Computed properties of BaSr2Y4O9 (R3)

BaSr2Y4O9 was modelled from Sr3Lu4O9 (R3; itself a constructed crystal) by replacing Lu by Y, then replacing 33.3% of the Sr by Ba in an ordered pattern.

Structure relaxed by r2SCAN in our DFT code. Also run on that structure: G0W0@r2SCAN (VASP). Relaxed separately: PBEsol (our DFT code).

Computing times, on virtual CPUs of a shared AMD EPYC server
Method | k-points | One run
r2SCAN (our DFT code) | 5×5×5 | 2.2 min on 1 CPU
PBEsol (our DFT code) | 5×5×5 | 57 s on 1 CPU
rSCAN (VASP) | 5×5×5 | not given
DD-RSH-CAM (VASP) | 3×3×3 | not given
HSE06 (VASP) | 3×3×3 | not given
G0W0@r2SCAN (VASP) | 3×3×3 | not given
evGW0@PBEsol (VASP) | 2×2×2 | not given
One run is the wall time to compute the 16-atom cell from scratch, at fixed geometry with those k-points, plus any analysis of its bands, orbitals and charges, which differs between methods. One run of DD-RSH-CAM (VASP) leaves out the run for its permittivity.

The G0W0@r2SCAN gap is rough, as its basis and k-mesh aren't fully converged.

Property | Method and value
Band gap (eV) | r2SCAN gives 4.22, G0W0@r2SCAN gives 5.10, PBEsol gives 3.68
Formation energy (eV/atom) | r2SCAN gives −3.487, PBEsol gives −3.283
Volume per atom (Å³) | r2SCAN gives 16.46, PBEsol gives 16.12
Mean static permittivity | r2SCAN gives 16.7, PBEsol gives 17.6

In r2SCAN the gap is direct; the valence edge is mainly O p. The self-consistent evGW0@PBEsol in the program VASP gives a band gap of 5.13 eV. The hybrid DD-RSH-CAM in the program VASP disagrees on the band gap, giving 6.57 eV.

At 0 K, r2SCAN finds no imaginary vibration at the zone centre.

{"space_group": "R3 (No. 146, hexagonal axes)", "abc_angstrom": [6.001, 6.001, 25.327], "angles": [90, 90, 120], "sites": [["O", "9b", 0.2577, 0.3556, 0.2987], ["O", "9b", 0.0583, 0.3202, 0.1892], ["O", "9b", 0.3412, 0.2655, 0.0827], ["Ba", "3a", 0, 0, 0.9954], ["Sr", "3a", 0, 0, 0.8268], ["Sr", "3a", 0, 0, 0.4335], ["Y", "3a", 0, 0, 0.696], ["Y", "3a", 0, 0, 0.5698], ["Y", "3a", 0, 0, 0.2563], ["Y", "3a", 0, 0, 0.131]]}